Relaxed structures from a DFT study of interstitial O in amorphous In-Zn oxide (In:Zn = 2:1)

They can include metastable forms and reference structures, such as a clean host or a free molecule. Learned potentials proposed many of the starting structures, and made any amorphous part.

A periodic cell (In48O97Zn24), relaxed in r2SCAN:
169
Lattice="12.9793 0 0 0 12.9793 0 0 0 12.9793" pbc="T T T"
O 10.564 5.128 0.042
In 7.435 1.583 0.233
O 0.457 1.83 0.384
In 12.544 10.998 0.425
Zn 10.246 3.242 0.461
In 4.274 7.66 0.51
In 10.297 8.646 0.548
O 10.921 12.478 0.572
O 4.728 5.668 0.692
O 2.175 7.056 0.673
O 12.047 7.244 0.744
Zn 7.631 6.79 0.754
Zn 7.113 9.957 0.77
O 8.966 10.437 0.765
O 5.348 1.349 0.917
O 8.429 3.135 1.103
In 2.682 4.944 1.068
O 6.299 8.212 1.052
O 3.994 9.686 1.104
Zn 1.91 0.562 1.223
O 7.757 0.115 1.725
O 11.463 9.834 1.838
In 5.673 12.373 1.804
In 0.294 3.16 1.935
Zn 0.652 7.417 1.898
O 9.265 7.357 1.901
O 0.773 12.024 1.87
In 2.302 10.503 1.979
O 11.216 3.723 2.177
In 10.857 5.913 2.157
In 9.681 11.972 2.235
O 3.51 12.417 2.186
O 2.142 2.028 2.525
O 0.991 5.095 2.467
O 7.219 5.755 2.547
In 4.245 2.071 2.733
Zn 8.265 4.127 2.718
O 6.445 10.612 2.677
O 3.843 4.118 2.773
In 5.223 5.612 2.86
In 5.095 9.066 2.909
O 3.949 7.291 2.959
O 1.155 8.999 3.021
O 9.85 0.911 3.382
Zn 12.826 12.766 3.444
O 12.151 7.074 3.462
O 5.651 0.719 3.608
O 12.704 1.792 3.555
In 12.039 9.347 3.726
In 7.727 0.956 3.821
O 9.599 5.406 3.919
In 8.332 7.136 3.881
O 11.387 11.576 3.885
In 10.822 2.63 4.014
O 3.514 10.172 3.957
O 8.561 11.782 4.044
Zn 3.214 12.335 4.076
Zn 2.578 8.194 4.242
O 8.127 3.015 4.294
O 6.464 8.219 4.31
In 0.412 5.665 4.432
In 7.463 10.149 4.543
O 9.196 8.935 4.636
In 1.439 2.089 4.752
O 3.598 2.11 4.845
O 1.332 12.871 4.761
O 5.541 4.928 4.901
O 11.884 4.24 5.034
In 10.118 12.527 5.29
O 1.658 4.239 5.364
Zn 7.385 4.36 5.474
In 3.738 4.101 5.618
O 1.397 7.183 5.597
O 3.94 8.175 5.806
O 12.009 9.329 5.765
O 10.744 1.502 5.914
O 7.665 6.3 5.855
O 8.054 0.585 5.992
In 10.306 5.168 5.984
In 5.594 6.885 5.958
O 3.601 12.289 5.958
In 4.071 10.242 6.071
O 6.252 10.675 6.178
Zn 4.329 1.134 6.315
In 10.089 9.173 6.52
Zn 0.481 8.595 6.724
In 1.452 12.079 6.705
O 0.81 2.22 6.867
O 10.148 7.05 6.856
O 9.855 11.248 6.929
O 8.744 4.04 6.995
Zn 2.788 7.063 7.014
O 1.893 10.034 6.959
Zn 6.829 12.487 6.997
O 4.083 5.631 7.052
In 9.084 1.99 7.172
Zn 0.622 4.244 7.165
Zn 12.108 1.38 7.324
O 3.68 2.844 7.39
Zn 8.094 7.101 7.594
O 12.603 12.498 7.601
O 5.404 0.64 7.788
O 11.749 4.819 7.772
O 6.049 7.561 7.901
O 8.448 9.11 7.982
In 6.405 9.652 8.196
O 4.375 10.334 8.215
O 0.037 7.752 8.44
In 2.159 1.914 8.509
O 2.399 12.816 8.492
O 10.737 1.967 8.622
O 1.782 4.867 8.649
O 6.15 3.83 8.741
In 11.146 6.745 8.66
In 3.98 4.39 8.843
In 9.11 11.283 8.836
O 7.012 11.602 8.79
O 8.107 1.234 8.865
Zn 7.936 4.529 8.867
O 2.928 7.765 8.886
In 2.451 9.805 9.054
In 4.338 12.262 9.085
O 8.684 6.36 9.346
In 6.223 1.887 9.398
Zn 1.338 6.572 9.398
O 10.541 8.636 9.442
O 0.345 1.52 9.57
In 11.312 3.72 9.572
In 12.579 12.367 9.658
O 0.613 10.474 9.763
In 4.87 7.509 9.856
O 10.476 12.392 10.075
O 3.235 2.58 10.187
O 9.207 3.736 10.186
O 6.407 8.844 10.239
In 8.516 8.449 10.287
In 9.485 1.456 10.405
O 0.065 2.699 10.408
In 12.319 8.989 10.379
O 4.523 5.579 10.468
O 11.376 5.628 10.467
O 5.414 0.269 10.57
O 3.354 11.046 10.633
O 8.488 10.553 10.737
Zn 6.898 11.895 11.044
O 0.606 7.414 11.093
In 9.208 5.518 11.433
O 6.259 2.638 11.566
O 3.825 8.411 11.566
O 8.274 0.27 11.747
Zn 1.918 11.841 11.669
O 0.022 12.412 11.704
In 1.714 2.715 11.818
O 10.693 2.138 11.939
In 4.421 1.536 11.997
In 5.495 4.569 12.033
O 11.312 9.911 12.011
In 9.753 11.553 12.037
O 9.144 7.607 12.071
Zn 4.476 10.248 12.077
In 12.501 5.874 12.242
Zn 1.879 8.387 12.197
O 2.605 0.604 12.325
O 7.296 5.561 12.264
Zn 11.987 0.902 12.565
O 3.56 3.419 12.742
O 5.99 11.266 12.729
O 0.945 4.469 12.754
O 1.478 10.176 12.892

A periodic cell (In48O97Zn24), relaxed in HSE06:
169
Lattice="12.9793 0 0 0 12.9793 0 0 0 12.9793" pbc="T T T"
O 10.57 5.11 0.033
In 7.431 1.582 0.241
O 0.486 1.835 0.399
In 12.544 10.992 0.444
Zn 10.263 3.231 0.47
In 4.303 7.661 0.48
O 2.213 7.038 0.634
In 10.31 8.631 0.578
O 10.918 12.472 0.59
O 4.756 5.684 0.657
Zn 7.63 6.785 0.753
O 12.052 7.193 0.766
Zn 7.137 9.971 0.772
O 8.998 10.446 0.802
O 5.352 1.344 0.923
In 2.723 4.946 1.017
O 6.312 8.225 1.028
O 8.441 3.127 1.08
O 3.99 9.662 1.09
Zn 1.944 0.543 1.238
O 7.729 0.133 1.746
O 11.523 9.778 1.842
In 5.646 12.352 1.769
In 0.368 3.17 1.936
Zn 0.69 7.343 1.871
O 9.291 7.324 1.926
O 0.778 11.999 1.875
In 2.3 10.47 1.968
O 3.492 12.34 2.131
O 11.292 3.72 2.17
In 10.843 5.868 2.163
In 9.649 12.066 2.252
O 2.196 2.001 2.549
O 1.053 5.104 2.474
O 7.19 5.78 2.537
O 3.891 4.102 2.667
Zn 8.149 4.077 2.701
O 6.437 10.609 2.66
In 4.293 2.092 2.769
In 5.202 5.625 2.856
O 3.955 7.304 2.94
In 5.099 9.063 2.885
O 1.176 8.941 2.999
O 9.733 1.07 3.432
O 12.126 7.014 3.48
Zn 12.855 12.742 3.461
O 5.545 0.591 3.603
O 12.773 1.799 3.554
In 12.076 9.239 3.689
O 11.302 11.683 3.823
In 7.619 0.96 3.852
O 9.53 5.29 3.92
In 8.306 7.096 3.879
In 10.939 2.63 4.015
O 3.535 10.165 3.959
Zn 3.294 12.324 4.048
O 8.519 11.822 4.05
O 7.477 3.024 4.155
Zn 2.604 8.19 4.246
O 6.455 8.231 4.301
In 0.433 5.657 4.433
In 7.45 10.155 4.515
O 9.148 8.911 4.619
In 1.498 2.078 4.759
O 1.365 12.875 4.767
O 3.642 2.178 4.876
O 5.415 5.064 4.911
O 11.879 4.269 5.043
In 10.068 12.564 5.288
O 1.662 4.238 5.372
Zn 7.289 4.373 5.473
O 1.396 7.185 5.598
In 3.722 4.138 5.707
O 11.999 9.329 5.705
O 3.931 8.201 5.827
O 10.753 1.509 5.922
O 7.643 6.295 5.856
O 3.622 12.293 5.948
O 8.064 0.615 6.012
In 10.281 5.166 5.98
In 5.583 6.935 5.96
In 4.095 10.258 6.075
O 6.274 10.674 6.178
Zn 4.333 1.141 6.336
In 10.076 9.177 6.457
Zn 0.466 8.614 6.713
In 1.481 12.09 6.699
O 10.154 7.055 6.839
O 0.823 2.223 6.868
O 8.722 4.01 6.934
O 9.879 11.242 6.915
Zn 2.789 7.078 7.026
O 1.892 10.052 6.967
Zn 6.854 12.489 7.021
O 4.082 5.653 7.134
In 9.108 1.989 7.206
Zn 0.607 4.244 7.176
Zn 12.122 1.361 7.327
O 3.68 2.849 7.428
Zn 8.095 7.121 7.591
O 12.651 12.499 7.625
O 5.422 0.636 7.804
O 11.715 4.817 7.776
O 6.053 7.604 7.884
O 8.478 9.123 7.97
In 6.431 9.672 8.201
O 4.396 10.359 8.219
O 0.007 7.759 8.424
In 2.147 1.915 8.516
O 2.432 12.837 8.467
O 10.75 1.961 8.636
O 1.76 4.885 8.657
In 11.13 6.749 8.657
O 6.143 3.828 8.78
In 9.161 11.205 8.839
O 7.081 11.6 8.798
O 8.114 1.29 8.896
In 3.954 4.392 8.886
Zn 7.941 4.512 8.871
O 2.916 7.802 8.898
In 2.452 9.835 9.046
In 4.339 12.277 9.095
O 8.686 6.358 9.336
In 6.223 1.891 9.407
Zn 1.318 6.6 9.393
O 10.535 8.614 9.488
O 0.344 1.522 9.583
In 11.318 3.72 9.572
In 12.578 12.357 9.67
In 4.867 7.524 9.831
O 0.602 10.462 9.761
O 10.481 12.361 10.074
O 3.2 2.596 10.183
O 9.234 3.743 10.184
O 6.429 8.824 10.215
In 8.519 8.43 10.318
In 9.505 1.436 10.416
O 0.064 2.676 10.4
In 12.311 8.991 10.396
O 4.55 5.603 10.463
O 11.392 5.625 10.46
O 5.411 0.284 10.57
O 3.346 11.057 10.623
O 8.514 10.532 10.753
Zn 6.925 11.91 11.037
O 0.588 7.425 11.099
In 9.226 5.511 11.435
O 6.251 2.641 11.583
O 3.846 8.417 11.551
Zn 1.919 11.846 11.687
O 0.018 12.402 11.708
O 8.291 0.268 11.766
In 1.712 2.715 11.817
O 10.699 2.109 11.948
In 4.424 1.552 12.012
In 5.522 4.584 12.012
O 11.319 9.902 12.04
O 9.16 7.599 12.094
Zn 4.472 10.254 12.075
In 9.764 11.533 12.056
O 7.323 5.554 12.249
In 12.497 5.862 12.24
Zn 1.897 8.384 12.184
O 2.617 0.616 12.32
Zn 12.008 0.897 12.591
O 3.564 3.435 12.695
O 5.999 11.266 12.718
O 0.951 4.47 12.754
O 1.474 10.172 12.893

A periodic cell (In48O97Zn24, charge -1, net moment 1 μB), relaxed in r2SCAN:
169
Lattice="12.9793 0 0 0 12.9793 0 0 0 12.9793" pbc="T T T"
O 10.586 5.101 0.042
O 0.774 4.378 0.178
In 7.397 1.6 0.26
Zn 10.336 3.218 0.44
O 0.436 1.75 0.494
O 2.266 6.937 0.526
In 4.327 7.595 0.465
In 12.546 10.96 0.521
O 4.774 5.58 0.628
In 10.338 8.609 0.614
O 10.898 12.489 0.661
Zn 7.664 6.785 0.766
O 12.109 7.135 0.815
Zn 7.169 9.934 0.797
O 9.011 10.443 0.848
O 5.302 1.379 0.934
In 2.728 4.854 0.994
O 6.321 8.19 1.037
O 8.518 3.114 1.061
O 3.99 9.613 1.092
Zn 1.925 0.521 1.257
In 5.621 12.323 1.735
O 7.687 0.146 1.771
Zn 0.809 7.19 1.831
O 9.306 7.286 1.949
O 11.508 9.763 1.914
In 0.384 3.197 1.999
In 2.301 10.425 2.018
O 0.776 11.954 1.958
O 3.474 12.313 2.146
O 11.297 3.706 2.198
In 10.867 5.827 2.152
In 9.601 12.071 2.3
O 7.212 5.752 2.526
O 2.169 1.988 2.587
O 1.101 5.244 2.608
Zn 8.166 4.023 2.697
O 3.872 4.061 2.659
O 6.441 10.58 2.662
In 4.286 2.044 2.8
In 5.222 5.562 2.846
O 3.961 7.251 2.921
In 5.096 9.029 2.883
O 1.182 8.781 2.987
O 9.641 1.151 3.499
Zn 12.825 12.741 3.498
O 5.477 0.48 3.633
O 12.739 1.803 3.613
O 11.904 6.942 3.681
In 12.085 9.078 3.707
O 11.223 11.77 3.821
In 7.532 0.962 3.897
O 9.49 5.14 3.949
In 8.326 7.057 3.892
O 3.508 10.13 3.961
In 10.907 2.672 4.058
O 7.207 3.037 4.061
O 8.451 11.857 4.104
Zn 3.357 12.342 4.063
Zn 2.608 8.134 4.251
O 6.45 8.203 4.315
In 0.397 5.693 4.519
In 7.431 10.145 4.53
O 9.158 8.914 4.569
In 1.477 2.043 4.816
O 1.334 12.859 4.798
O 3.639 2.143 4.888
O 5.38 5.075 4.928
O 11.915 4.231 5.16
In 10.023 12.63 5.317
O 1.614 4.209 5.417
Zn 7.287 4.338 5.454
In 3.676 4.137 5.677
O 1.364 7.211 5.661
O 12.03 9.396 5.715
O 3.896 8.189 5.832
O 7.633 6.27 5.85
O 10.751 1.55 5.992
In 10.291 5.181 6.011
In 5.564 6.937 5.952
O 3.599 12.3 5.965
O 8.051 0.691 6.055
In 4.063 10.26 6.099
O 6.238 10.694 6.176
Zn 4.3 1.145 6.406
In 10.076 9.223 6.418
In 1.465 12.11 6.747
O 10.148 7.1 6.797
Zn 0.447 8.65 6.77
O 8.719 4.021 6.912
O 9.891 11.275 6.917
O 0.825 2.189 6.981
O 1.888 10.052 7.001
Zn 0.446 4.163 7.131
Zn 2.754 7.113 7.065
Zn 6.903 12.512 7.064
O 4.002 5.646 7.159
In 9.134 2.022 7.306
Zn 12.111 1.355 7.372
O 3.607 2.855 7.382
Zn 8.056 7.143 7.558
O 12.648 12.521 7.721
O 5.429 0.607 7.831
O 11.688 4.886 7.84
O 6.007 7.617 7.882
O 8.442 9.1 7.868
In 6.447 9.716 8.188
O 4.395 10.355 8.251
O 12.942 7.793 8.473
O 2.447 12.826 8.509
In 2.175 1.929 8.679
O 10.869 2.051 8.733
O 6.272 3.84 8.698
O 1.712 4.82 8.658
In 11.025 6.856 8.665
In 4.172 4.323 8.833
O 7.216 11.602 8.772
Zn 8.041 4.533 8.864
O 2.854 7.774 8.928
In 9.312 11.138 8.893
O 8.113 1.358 8.977
In 2.448 9.84 9.093
In 4.349 12.283 9.177
O 8.67 6.442 9.301
Zn 1.24 6.555 9.439
O 10.481 8.883 9.419
In 6.145 1.898 9.456
In 11.469 3.823 9.732
In 4.852 7.547 9.801
O 0.636 10.534 9.829
In 12.757 12.564 9.789
O 3.872 2.406 9.957
O 0.667 1.595 10.085
O 10.568 12.4 10.135
O 9.3 3.79 10.201
O 6.414 8.869 10.215
In 8.487 8.463 10.347
In 9.573 1.481 10.448
O 4.576 5.601 10.422
In 12.305 9.054 10.39
O 11.167 5.918 10.514
O 0.368 4.33 10.574
O 5.502 0.2 10.663
O 3.369 11.025 10.68
O 8.504 10.566 10.812
O 0.58 7.461 11.11
Zn 6.987 11.923 11.068
In 9.243 5.561 11.452
O 3.869 8.405 11.546
O 6.262 2.651 11.631
O 8.379 0.319 11.824
O 10.956 2.248 11.836
In 1.327 2.739 11.784
Zn 1.935 11.776 11.778
In 5.577 4.595 11.947
O 0.012 12.334 11.852
In 4.33 1.581 11.989
O 9.108 7.658 12.148
O 11.318 9.876 12.091
Zn 4.519 10.234 12.095
In 9.803 11.543 12.089
O 7.334 5.605 12.232
In 12.537 5.809 12.175
Zn 1.916 8.377 12.173
O 2.634 0.5 12.388
O 3.274 3.408 12.482
Zn 11.973 0.841 12.673
O 6.037 11.235 12.763
O 1.474 10.112 12.952

A periodic cell (In48O97Zn24, charge -1, net moment 1 μB), relaxed in HSE06:
169
Lattice="12.9793 0 0 0 12.9793 0 0 0 12.9793" pbc="T T T"
O 10.587 5.091 0.029
O 0.761 4.413 0.207
In 7.383 1.598 0.264
O 0.462 1.763 0.484
Zn 10.304 3.219 0.455
O 2.3 6.9 0.5
In 4.345 7.571 0.456
In 12.547 10.948 0.542
O 4.788 5.557 0.578
In 10.338 8.618 0.636
O 10.896 12.462 0.674
Zn 7.666 6.795 0.783
O 12.111 7.111 0.819
Zn 7.166 9.951 0.81
O 5.297 1.374 0.926
In 2.75 4.822 0.939
O 9.016 10.447 0.865
O 6.319 8.195 1.034
O 8.481 3.118 1.064
O 3.979 9.579 1.083
Zn 1.948 0.511 1.254
In 5.614 12.341 1.744
O 7.685 0.156 1.776
Zn 0.84 7.117 1.799
O 11.526 9.742 1.934
In 0.4 3.2 1.998
O 9.316 7.271 1.952
In 2.308 10.405 2.005
O 0.788 11.931 1.972
In 10.87 5.817 2.137
O 11.308 3.714 2.213
O 3.488 12.272 2.179
In 9.582 12.101 2.305
O 7.188 5.761 2.538
O 2.179 1.963 2.606
O 3.903 4.035 2.574
O 1.138 5.218 2.631
Zn 8.145 4.025 2.707
O 6.413 10.587 2.662
In 4.284 2.039 2.809
In 5.205 5.545 2.845
O 3.979 7.238 2.9
In 5.091 9.023 2.866
O 1.205 8.732 2.952
O 9.609 1.221 3.517
Zn 12.829 12.749 3.498
O 5.495 0.516 3.624
O 12.76 1.831 3.621
O 11.909 6.887 3.681
In 12.149 8.981 3.67
O 11.18 11.866 3.796
In 7.529 0.993 3.904
In 8.307 7.059 3.885
O 9.477 5.161 3.958
O 3.495 10.091 3.961
In 10.931 2.674 4.075
O 7.173 3.057 4.073
O 8.432 11.878 4.107
Zn 3.296 12.319 4.07
Zn 2.623 8.122 4.242
O 6.434 8.211 4.303
In 0.415 5.675 4.515
O 9.105 8.918 4.548
In 7.408 10.161 4.509
In 1.49 2.041 4.822
O 1.317 12.868 4.832
O 3.636 2.162 4.905
O 5.319 5.099 4.933
O 11.909 4.241 5.191
In 9.997 12.649 5.319
O 1.61 4.197 5.422
Zn 7.281 4.349 5.461
O 12.021 9.376 5.649
In 3.656 4.137 5.723
O 1.361 7.205 5.657
O 7.611 6.273 5.843
O 3.897 8.187 5.835
In 5.563 6.953 5.931
O 10.759 1.54 6.009
In 10.276 5.212 5.998
O 3.596 12.284 5.953
O 8.063 0.711 6.064
In 4.073 10.256 6.092
O 6.231 10.689 6.158
Zn 4.296 1.129 6.414
In 10.067 9.248 6.351
Zn 0.429 8.665 6.748
O 10.144 7.131 6.769
In 1.478 12.113 6.767
O 8.737 4.024 6.907
O 9.934 11.279 6.912
O 0.827 2.191 7.003
O 1.881 10.06 7.005
Zn 0.351 4.133 7.081
Zn 2.767 7.119 7.062
Zn 6.918 12.511 7.06
O 3.978 5.625 7.208
In 9.149 2.032 7.314
Zn 12.114 1.337 7.397
O 3.608 2.855 7.404
Zn 8.046 7.176 7.542
O 5.445 0.598 7.833
O 11.639 4.936 7.827
O 8.45 9.117 7.812
O 12.69 12.526 7.772
O 5.989 7.635 7.855
In 6.463 9.723 8.169
O 4.408 10.356 8.234
O 12.897 7.841 8.465
O 2.5 12.838 8.483
O 1.628 4.873 8.641
In 10.983 6.916 8.647
In 2.195 1.917 8.694
O 10.877 2.077 8.747
O 6.324 3.797 8.7
O 7.264 11.587 8.742
In 4.271 4.287 8.835
Zn 8.075 4.543 8.861
O 2.845 7.792 8.928
In 9.342 11.098 8.888
O 8.147 1.389 8.997
In 2.449 9.853 9.078
In 4.372 12.268 9.175
O 8.663 6.475 9.284
Zn 1.2 6.629 9.431
O 10.457 8.941 9.437
In 6.172 1.866 9.471
In 11.414 3.894 9.69
In 4.851 7.553 9.781
O 0.643 10.526 9.848
In 12.76 12.554 9.827
O 3.91 2.402 9.945
O 0.732 1.56 10.116
O 10.575 12.383 10.139
O 9.32 3.828 10.221
O 6.427 8.855 10.177
O 4.653 5.596 10.391
In 8.48 8.479 10.371
In 12.287 9.072 10.405
In 9.604 1.461 10.458
O 11.145 6.011 10.499
O 0.253 4.333 10.582
O 5.509 0.191 10.654
O 3.379 10.995 10.653
O 8.503 10.577 10.821
O 0.56 7.484 11.115
Zn 6.997 11.934 11.107
In 9.268 5.603 11.453
O 3.894 8.379 11.545
O 6.24 2.653 11.642
O 8.38 0.325 11.836
In 1.222 2.816 11.768
Zn 1.942 11.728 11.786
O 10.916 2.189 11.895
In 5.657 4.615 11.923
O 0.019 12.316 11.875
In 4.295 1.585 11.986
O 11.318 9.876 12.114
Zn 4.512 10.228 12.103
In 9.805 11.536 12.099
O 7.378 5.629 12.233
In 12.515 5.804 12.155
O 9.117 7.688 12.157
Zn 1.933 8.358 12.174
O 3.175 3.352 12.447
O 2.747 0.351 12.461
Zn 11.986 0.821 12.716
O 6.027 11.235 12.779
O 1.463 10.084 12.966

A periodic cell (In48O97Zn24, charge -2), relaxed in r2SCAN:
169
Lattice="12.9793 0 0 0 12.9793 0 0 0 12.9793" pbc="T T T"
O 10.555 5.108 0.033
O 1.475 10.095 0.009
In 7.388 1.611 0.245
O 0.769 4.41 0.248
Zn 10.317 3.224 0.441
In 4.33 7.582 0.45
O 0.449 1.754 0.483
O 2.279 6.928 0.522
In 12.557 10.956 0.549
O 4.775 5.559 0.585
In 10.356 8.606 0.625
O 10.901 12.471 0.682
Zn 7.681 6.787 0.751
O 12.115 7.12 0.824
Zn 7.186 9.912 0.784
O 5.301 1.379 0.93
O 9.021 10.437 0.861
In 2.732 4.84 0.986
O 6.324 8.179 1.024
O 8.492 3.128 1.05
O 3.995 9.604 1.088
Zn 1.923 0.507 1.267
In 5.646 12.305 1.654
O 7.69 0.151 1.761
Zn 0.827 7.157 1.835
O 11.532 9.745 1.932
In 0.39 3.199 2.009
O 9.318 7.289 1.955
O 0.788 11.944 2
In 2.328 10.431 2.056
O 11.285 3.712 2.186
In 10.868 5.824 2.154
O 3.52 12.292 2.151
In 9.601 12.059 2.312
O 7.231 5.753 2.491
O 2.16 1.967 2.594
O 3.891 4.028 2.618
O 1.129 5.259 2.64
O 6.45 10.575 2.64
Zn 8.168 4.02 2.697
In 4.263 2.005 2.778
In 5.239 5.536 2.792
O 3.978 7.224 2.904
In 5.111 9.008 2.863
O 1.226 8.751 3.012
O 9.645 1.146 3.494
Zn 12.816 12.753 3.524
O 5.488 0.426 3.62
O 12.735 1.828 3.59
O 11.896 6.92 3.698
In 12.131 9.038 3.708
O 11.207 11.771 3.817
In 7.541 0.946 3.893
In 8.324 7.058 3.888
O 9.475 5.136 3.958
O 3.582 10.122 3.963
In 10.901 2.674 4.051
O 7.231 3.012 4.058
O 8.443 11.862 4.115
Zn 3.758 12.277 4.053
Zn 2.624 8.051 4.277
O 6.449 8.203 4.308
In 0.392 5.655 4.537
O 9.146 8.927 4.542
In 7.412 10.15 4.529
In 1.468 2.048 4.844
O 5.43 5.05 4.841
O 3.663 2.103 4.873
O 1.152 12.945 4.939
O 11.9 4.22 5.139
In 10.031 12.64 5.322
O 1.665 4.178 5.376
Zn 7.304 4.347 5.43
In 3.737 4.103 5.627
O 1.344 7.155 5.687
O 12.058 9.386 5.708
O 7.633 6.279 5.839
In 5.553 6.927 5.931
O 3.837 8.128 5.86
O 3.573 12.267 5.937
O 10.75 1.559 5.998
In 10.307 5.186 6.017
O 8.053 0.694 6.059
In 4.014 10.198 6.126
O 6.212 10.709 6.163
Zn 4.253 1.113 6.431
In 10.087 9.242 6.372
O 10.146 7.121 6.772
Zn 0.474 8.616 6.769
In 1.432 12.089 6.765
O 8.717 4.034 6.916
O 9.929 11.283 6.916
O 1.874 10.049 7.009
O 0.808 2.28 7.061
O 4.207 5.615 7.061
Zn 2.694 6.843 7.138
Zn 6.91 12.518 7.073
Zn 0.586 4.259 7.225
In 9.127 2.032 7.31
Zn 12.119 1.39 7.382
O 3.598 2.842 7.365
Zn 8.043 7.171 7.536
O 5.424 0.594 7.832
O 11.709 4.944 7.823
O 8.448 9.121 7.808
O 12.641 12.559 7.777
O 6.015 7.656 7.858
In 6.457 9.734 8.166
O 4.401 10.355 8.251
O 1.896 5.165 8.377
O 12.916 7.861 8.504
O 2.469 12.816 8.485
In 11.011 6.913 8.643
In 2.181 1.9 8.689
O 10.849 2.072 8.738
O 6.237 3.876 8.746
In 4.099 4.372 8.787
O 7.258 11.603 8.768
Zn 8.01 4.557 8.859
O 2.875 7.796 8.919
In 9.359 11.079 8.898
O 8.087 1.402 8.984
In 2.442 9.826 9.095
In 4.354 12.268 9.186
O 8.635 6.479 9.288
In 6.104 1.923 9.449
O 10.449 8.963 9.423
Zn 1.22 6.569 9.481
In 11.418 3.885 9.689
In 4.843 7.571 9.771
In 12.751 12.575 9.831
O 3.866 2.418 9.944
O 0.649 10.549 9.864
O 0.705 1.573 10.124
O 9.29 3.822 10.193
O 6.405 8.892 10.206
O 10.562 12.397 10.15
In 9.563 1.478 10.443
O 4.543 5.625 10.4
In 8.462 8.469 10.367
In 12.298 9.065 10.393
O 11.113 6.034 10.504
O 5.496 0.207 10.66
O 0.193 4.333 10.662
O 3.374 11.006 10.671
O 8.5 10.566 10.829
Zn 6.996 11.933 11.032
O 0.571 7.471 11.125
In 9.233 5.59 11.437
O 3.869 8.402 11.546
O 6.232 2.653 11.634
O 8.363 0.315 11.822
In 1.221 2.831 11.778
Zn 1.935 11.728 11.791
O 10.895 2.192 11.884
In 5.583 4.611 11.879
O 0.017 12.326 11.888
In 4.283 1.587 11.984
O 11.324 9.875 12.107
Zn 4.522 10.224 12.088
In 9.803 11.546 12.099
O 7.321 5.636 12.193
In 12.503 5.789 12.163
O 9.08 7.683 12.177
Zn 1.914 8.373 12.185
O 2.722 0.362 12.469
O 3.203 3.381 12.459
Zn 11.97 0.834 12.707
O 6.057 11.213 12.736
